Relaxed crystal structures

TiWN2 (P63/mmc), relaxed in r2SCAN:
{"group": "P6_3/mmc", "cell": {"a": 2.851, "c": 11.218}, "sites": [["Ti", "2a", 0, 0, 0], ["W", "2b", 0, 0, 0.25], ["N", "4f", "1/3", "2/3", 0.1289]]}

Ti2W3N5 (Ama2), relaxed in r2SCAN:
{"group": "Ama2", "cell": {"a": 5.579, "b": 14.273, "c": 4.946}, "sites": [["W", "4b", 0.25, -0.0004, -0.0017], ["W", "4b", 0.25, 0.2002, 0], ["W", "4b", 0.25, 0.4003, -0.002], ["Ti", "4b", 0.25, 0.6006, -0.0008], ["Ti", "4b", 0.25, 0.7993, 0.0032], ["N", "4a", 0, 0, 0.3319], ["N", "8c", -0.0023, 0.1998, 0.3337], ["N", "8c", -0.0006, 0.3999, 0.3323]]}

Ti2W3N5 (Ama2), relaxed in PBEsol:
{"group": "Ama2", "cell": {"a": 5.55, "b": 14.205, "c": 4.922}, "sites": [["W", "4b", 0.25, -0.0004, -0.0017], ["W", "4b", 0.25, 0.2001, 0.0006], ["W", "4b", 0.25, 0.4003, -0.0018], ["Ti", "4b", 0.25, 0.6006, -0.0009], ["Ti", "4b", 0.25, 0.7992, 0.0029], ["N", "4a", 0, 0, 0.3323], ["N", "8c", -0.0019, 0.1999, 0.3337], ["N", "8c", -0.0007, 0.3998, 0.3322]]}

Ti2W3N5 (C2/m), relaxed in r2SCAN:
{"group": "C2/m", "cell": {"a": 9.25, "b": 4.178, "c": 5.856, "beta": 107.2}, "sites": [["W", "2c", 0, 0, 0.5], ["W", "4i", 0.3415, 0, 0.1804], ["Ti", "4i", 0.3434, 0, 0.6812], ["N", "2b", 0, 0.5, 0], ["N", "4i", 0.1711, 0, 0.3426], ["N", "4i", 0.1715, 0, 0.8376]]}

Ti2W3N5 (C2), relaxed in r2SCAN:
{"group": "C2", "cell": {"a": 6.269, "b": 4.946, "c": 6.348, "beta": 91.04}, "sites": [["W", "2a", 0, 0, 0], ["Ti", "4c", 0.3995, 0.0017, 0.1982], ["W", "4c", 0.7973, -0.0009, 0.3996], ["N", "4c", 0.2021, 0.3339, 0.1016], ["N", "4c", 0.5999, 0.3325, 0.2998], ["N", "2b", 0, 0.3336, 0.5]]}
